Relaxed point defects in RuPt4 (R-3m)

Each is one defect in a periodic cell, named by the atoms that it adds and removes. Nearby atoms may have rearranged, and its site needn't be the most stable one. Unless it was free, the lattice is the bulk crystal's, which may come from another functional.

One interstitial C atom (CPt72Ru18), relaxed in r2SCAN with the lattice free:
91
Lattice="4.1341 -0.7484 -22.8836 0 -7.897 -22.8692 0 -1.4969 -45.7671" pbc="T T T"
Pt 2.758 -9.373 -78.927
Pt 2.759 -7.798 -74.287
Pt 2.759 -9.403 -71.934
Ru 1.471 -8.551 -69.742
Ru 2.745 -6.212 -69.659
Ru 2.8 -7.784 -67.62
Pt 1.381 -7.011 -65.353
Pt 2.758 -4.628 -65.358
Pt 1.381 -8.612 -62.994
Pt 2.757 -6.229 -63.024
Pt 0.002 -7.831 -60.673
Pt 2.759 -7.83 -60.687
Pt 1.381 -5.448 -60.686
Pt 2.758 -3.066 -60.679
Pt 1.38 -7.037 -58.365
Pt 2.758 -4.655 -58.361
Pt 2.758 -6.242 -56.053
Pt 1.379 -8.624 -56.044
Pt 0.002 -6.242 -56.05
Pt 1.38 -3.86 -56.049
Pt 0.002 -7.834 -53.725
Pt 2.758 -7.831 -53.735
Pt 1.381 -5.449 -53.729
Pt 2.759 -3.067 -53.727
Pt 1.379 -7.049 -51.403
Pt 0.002 -4.668 -51.405
Pt 2.757 -4.668 -51.39
Pt 1.381 -2.285 -51.42
Pt 1.379 -8.654 -49.05
Pt 0.002 -6.27 -49.054
Pt 2.758 -6.269 -49.056
Pt 1.381 -3.886 -49.061
Ru 2.666 -7.802 -46.859
Ru 0.002 -3.198 -46.869
Ru 0.002 -7.866 -46.771
Ru 1.392 -5.463 -46.775
Ru 2.8 -3.113 -46.794
C 0.002 -1.5 -45.772
Ru 2.745 -4.686 -44.756
Ru 1.338 -7.035 -44.737
Ru 0.002 -4.731 -44.743
Ru 1.471 -2.346 -44.672
Pt 0.002 -6.262 -42.477
Pt 2.756 -6.263 -42.469
Pt 1.379 -3.88 -42.475
Pt 0.002 -1.497 -42.452
Pt 2.759 -1.494 -42.48
Pt 0.002 -7.866 -40.136
Pt 2.756 -7.864 -40.11
Pt 1.381 -5.48 -40.14
Pt 0.002 -3.101 -40.119
Pt 2.759 -3.099 -40.127
Pt 1.379 -7.082 -37.803
Pt 0.002 -4.7 -37.804
Pt 2.757 -4.7 -37.802
Pt 1.38 -2.317 -37.796
Pt 0.002 -6.29 -35.49
Pt 2.758 -6.289 -35.482
Pt 1.379 -3.907 -35.477
Pt 0.002 -1.525 -35.479
Pt 2.758 -1.524 -35.487
Pt 0.002 -7.875 -33.168
Pt 1.379 -5.493 -33.17
Pt 0.002 -3.11 -33.157
Pt 2.758 -3.111 -33.165
Pt 1.38 -7.083 -30.852
Pt 0.002 -4.7 -30.843
Pt 2.757 -4.7 -30.845
Pt 1.379 -2.318 -30.844
Pt 0.002 -6.299 -28.528
Pt 1.381 -3.92 -28.507
Pt 0.002 -1.534 -28.511
Pt 2.756 -1.536 -28.537
Pt 0.002 -7.903 -26.196
Pt 1.379 -5.52 -26.172
Pt 0.002 -3.139 -26.17
Pt 2.756 -3.137 -26.178
Ru 0.002 -4.669 -23.904
Ru 1.338 -2.365 -23.91
Ru 1.392 -3.937 -21.872
Ru 0.002 -1.535 -21.876
Ru 0.002 -6.202 -21.778
Ru 2.666 -1.598 -21.788
Pt 0.002 -3.13 -19.593
Pt 1.379 -0.746 -19.597
Pt 0.002 -4.732 -17.242
Pt 1.379 -2.351 -17.244
Pt 0.002 -1.567 -14.922
Pt 0.002 -3.158 -12.597
Pt 1.379 -0.776 -12.603
Pt 0.002 -1.569 -7.974
